Relaxed structures from a DFT study of a single Rh adatom at a B step (with a triangular microfacet), with Ti in every second site of its edge, of Rh(111)

They can include metastable forms and reference structures, such as a clean host or a free molecule. Learned potentials proposed many of the starting structures, and made any amorphous part.

A clean slab (Rh94Ti2, net moment 6.5 μB), relaxed in r2SCAN+rVV10 with the first 48 atoms held:
96
Lattice="10.7147 0 0 0 12.564 0 0 0 24.8" pbc="T T F"
Rh 0.001 4.569 2
Rh 2.679 4.569 2
Rh 5.358 4.569 2
Rh 8.037 4.569 2
Rh 1.34 6.853 2.404
Rh 4.019 6.853 2.404
Rh 6.697 6.853 2.404
Rh 9.376 6.853 2.404
Rh 0.001 9.137 2.808
Rh 2.679 9.137 2.808
Rh 5.358 9.137 2.808
Rh 8.037 9.137 2.808
Rh 1.34 11.422 3.212
Rh 4.019 11.422 3.212
Rh 6.697 11.422 3.212
Rh 9.376 11.422 3.212
Rh 0.001 1.142 3.615
Rh 2.679 1.142 3.615
Rh 5.358 1.142 3.615
Rh 8.037 1.142 3.615
Rh 1.34 3.427 4.019
Rh 4.019 3.427 4.019
Rh 6.697 3.427 4.019
Rh 9.376 3.427 4.019
Rh 0.001 5.711 4.423
Rh 2.679 5.711 4.423
Rh 5.358 5.711 4.423
Rh 8.037 5.711 4.423
Rh 1.34 7.995 4.827
Rh 4.019 7.995 4.827
Rh 6.697 7.995 4.827
Rh 9.376 7.995 4.827
Rh 0.001 10.28 5.231
Rh 2.679 10.28 5.231
Rh 5.358 10.28 5.231
Rh 8.037 10.28 5.231
Rh 1.34 0 5.634
Rh 4.019 0 5.634
Rh 6.697 0 5.634
Rh 9.376 0 5.634
Rh 0.001 2.284 6.038
Rh 2.679 2.284 6.038
Rh 5.358 2.284 6.038
Rh 8.037 2.284 6.038
Rh 1.34 4.569 6.442
Rh 4.019 4.569 6.442
Rh 6.697 4.569 6.442
Rh 9.376 4.569 6.442
Rh 0.001 6.849 6.825
Rh 2.679 6.849 6.825
Rh 5.359 6.849 6.825
Rh 8.036 6.849 6.825
Rh 1.34 9.146 7.202
Rh 4.019 9.122 7.249
Rh 6.697 9.146 7.202
Rh 9.376 9.122 7.249
Rh 0 11.41 7.628
Rh 2.679 11.41 7.628
Rh 5.358 11.41 7.628
Rh 8.037 11.41 7.628
Rh 1.34 1.127 8.035
Rh 4.019 1.131 8.041
Rh 6.697 1.127 8.035
Rh 9.376 1.131 8.041
Rh 0.001 3.409 8.428
Rh 2.679 3.409 8.428
Rh 5.358 3.409 8.428
Rh 8.037 3.409 8.428
Rh 1.34 5.722 8.853
Rh 4.019 5.732 8.888
Rh 6.697 5.722 8.853
Rh 9.376 5.732 8.888
Rh 2.681 8.03 9.329
Rh 5.356 8.03 9.329
Rh 8.039 8.03 9.329
Rh 10.713 8.03 9.329
Rh 1.34 10.293 9.63
Rh 4.019 10.298 9.633
Rh 6.697 10.293 9.63
Rh 9.376 10.298 9.633
Rh 0.001 0.002 10.029
Rh 2.679 0.002 10.029
Rh 5.358 0.002 10.029
Rh 8.036 0.002 10.029
Rh 1.34 2.237 10.427
Rh 6.697 2.237 10.427
Rh 4.019 2.298 10.422
Rh 9.376 2.298 10.422
Rh 0.009 4.542 10.832
Rh 2.671 4.542 10.832
Rh 5.366 4.542 10.832
Rh 8.028 4.542 10.832
Ti 4.019 6.777 11.095
Ti 9.376 6.777 11.095
Rh 1.34 6.77 11.184
Rh 6.697 6.77 11.184

A clean slab (Rh94Ti2), relaxed in PBEsol with the first 48 atoms held:
96
Lattice="10.692 0 0 0 12.5375 0 0 0 24.7477" pbc="T T F"
Rh 0 4.559 1.996
Rh 2.674 4.559 1.996
Rh 5.346 4.559 1.996
Rh 8.02 4.559 1.996
Rh 1.337 6.839 2.399
Rh 4.01 6.839 2.399
Rh 6.683 6.839 2.399
Rh 9.356 6.839 2.399
Rh 0 9.118 2.802
Rh 2.674 9.118 2.802
Rh 5.346 9.118 2.802
Rh 8.02 9.118 2.802
Rh 1.337 11.398 3.205
Rh 4.01 11.398 3.205
Rh 6.683 11.398 3.205
Rh 9.356 11.398 3.205
Rh 0 1.14 3.608
Rh 2.674 1.14 3.608
Rh 5.346 1.14 3.608
Rh 8.02 1.14 3.608
Rh 1.337 3.419 4.011
Rh 4.01 3.419 4.011
Rh 6.683 3.419 4.011
Rh 9.356 3.419 4.011
Rh 0 5.699 4.414
Rh 2.674 5.699 4.414
Rh 5.346 5.699 4.414
Rh 8.02 5.699 4.414
Rh 1.337 7.978 4.817
Rh 4.01 7.978 4.817
Rh 6.683 7.978 4.817
Rh 9.356 7.978 4.817
Rh 0 10.258 5.22
Rh 2.674 10.258 5.22
Rh 5.346 10.258 5.22
Rh 8.02 10.258 5.22
Rh 1.337 0 5.622
Rh 4.01 0 5.622
Rh 6.683 0 5.622
Rh 9.356 0 5.622
Rh 0 2.28 6.026
Rh 2.674 2.28 6.026
Rh 5.346 2.28 6.026
Rh 8.02 2.28 6.026
Rh 1.337 4.559 6.429
Rh 4.01 4.559 6.429
Rh 6.683 4.559 6.429
Rh 9.356 4.559 6.429
Rh 0 6.834 6.806
Rh 2.674 6.834 6.806
Rh 5.346 6.834 6.806
Rh 8.02 6.834 6.806
Rh 1.337 9.125 7.186
Rh 4.01 9.104 7.226
Rh 6.683 9.125 7.186
Rh 9.356 9.104 7.226
Rh 0 11.389 7.607
Rh 2.674 11.389 7.607
Rh 5.346 11.389 7.607
Rh 8.02 11.389 7.607
Rh 1.337 1.126 8.014
Rh 4.01 1.129 8.021
Rh 6.683 1.126 8.014
Rh 9.356 1.129 8.021
Rh 0 3.401 8.411
Rh 2.674 3.401 8.411
Rh 5.346 3.401 8.411
Rh 8.02 3.401 8.411
Rh 1.337 5.708 8.83
Rh 6.683 5.708 8.83
Rh 4.01 5.719 8.865
Rh 9.356 5.719 8.865
Rh -0.001 8.012 9.3
Rh 2.675 8.012 9.3
Rh 5.345 8.012 9.3
Rh 8.021 8.012 9.3
Rh 1.337 10.274 9.601
Rh 4.01 10.278 9.603
Rh 6.683 10.274 9.601
Rh 9.356 10.278 9.603
Rh 0.001 0.002 9.998
Rh 2.673 0.002 9.998
Rh 5.347 0.002 9.998
Rh 8.019 0.002 9.998
Rh 1.337 2.233 10.397
Rh 6.683 2.233 10.397
Rh 4.01 2.289 10.394
Rh 9.356 2.289 10.394
Rh 0.008 4.53 10.799
Rh 2.666 4.53 10.799
Rh 5.354 4.53 10.799
Rh 8.012 4.53 10.799
Ti 4.01 6.761 11.082
Ti 9.356 6.761 11.082
Rh 1.337 6.752 11.15
Rh 6.683 6.752 11.15

A clean slab (Rh94Ti2), relaxed in RPBE with the first 48 atoms held:
96
Lattice="10.9002 0 0 0 12.7817 0 0 0 25.2295" pbc="T T F"
Rh 0.001 4.648 2.035
Rh 2.726 4.648 2.035
Rh 5.451 4.648 2.035
Rh 8.176 4.648 2.035
Rh 1.363 6.972 2.445
Rh 4.088 6.972 2.445
Rh 6.813 6.972 2.445
Rh 9.538 6.972 2.445
Rh 0.001 9.296 2.856
Rh 2.726 9.296 2.856
Rh 5.451 9.296 2.856
Rh 8.176 9.296 2.856
Rh 1.363 11.62 3.267
Rh 4.088 11.62 3.267
Rh 6.813 11.62 3.267
Rh 9.538 11.62 3.267
Rh 0.001 1.162 3.678
Rh 2.726 1.162 3.678
Rh 5.451 1.162 3.678
Rh 8.176 1.162 3.678
Rh 1.363 3.486 4.089
Rh 4.088 3.486 4.089
Rh 6.813 3.486 4.089
Rh 9.538 3.486 4.089
Rh 0.001 5.81 4.5
Rh 2.726 5.81 4.5
Rh 5.451 5.81 4.5
Rh 8.176 5.81 4.5
Rh 1.363 8.134 4.91
Rh 4.088 8.134 4.91
Rh 6.813 8.134 4.91
Rh 9.538 8.134 4.91
Rh 0.001 10.458 5.321
Rh 2.726 10.458 5.321
Rh 5.451 10.458 5.321
Rh 8.176 10.458 5.321
Rh 1.363 0 5.732
Rh 4.088 0 5.732
Rh 6.813 0 5.732
Rh 9.538 0 5.732
Rh 0.001 2.324 6.143
Rh 2.726 2.324 6.143
Rh 5.451 2.324 6.143
Rh 8.176 2.324 6.143
Rh 1.363 4.648 6.554
Rh 4.088 4.648 6.554
Rh 6.813 4.648 6.554
Rh 9.538 4.648 6.554
Rh 0.001 6.966 6.935
Rh 2.725 6.966 6.935
Rh 5.451 6.966 6.935
Rh 8.175 6.966 6.935
Rh 1.363 9.303 7.32
Rh 6.813 9.303 7.32
Rh 4.088 9.279 7.365
Rh 9.538 9.279 7.365
Rh 0 11.609 7.749
Rh 2.726 11.609 7.749
Rh 5.45 11.609 7.749
Rh 8.176 11.609 7.749
Rh 1.363 1.147 8.168
Rh 6.813 1.147 8.168
Rh 4.088 1.15 8.175
Rh 9.538 1.15 8.175
Rh 0.001 3.466 8.572
Rh 2.726 3.466 8.572
Rh 5.451 3.466 8.572
Rh 8.176 3.466 8.572
Rh 1.363 5.823 9.005
Rh 4.088 5.832 9.037
Rh 6.813 5.823 9.005
Rh 9.538 5.832 9.037
Rh 2.728 8.168 9.489
Rh 5.448 8.168 9.489
Rh 8.179 8.168 9.489
Rh 10.898 8.168 9.489
Rh 1.363 10.474 9.783
Rh 4.088 10.48 9.786
Rh 6.813 10.474 9.783
Rh 9.538 10.48 9.786
Rh 0.001 0.001 10.19
Rh 2.725 0.001 10.19
Rh 5.451 0.001 10.19
Rh 8.175 0.001 10.19
Rh 1.363 2.27 10.599
Rh 4.088 2.337 10.595
Rh 6.813 2.27 10.599
Rh 9.538 2.337 10.595
Rh 0.007 4.621 11.013
Rh 2.719 4.621 11.013
Rh 5.457 4.621 11.013
Rh 8.169 4.621 11.013
Ti 4.088 6.883 11.271
Ti 9.538 6.883 11.271
Rh 1.363 6.885 11.377
Rh 6.813 6.885 11.377
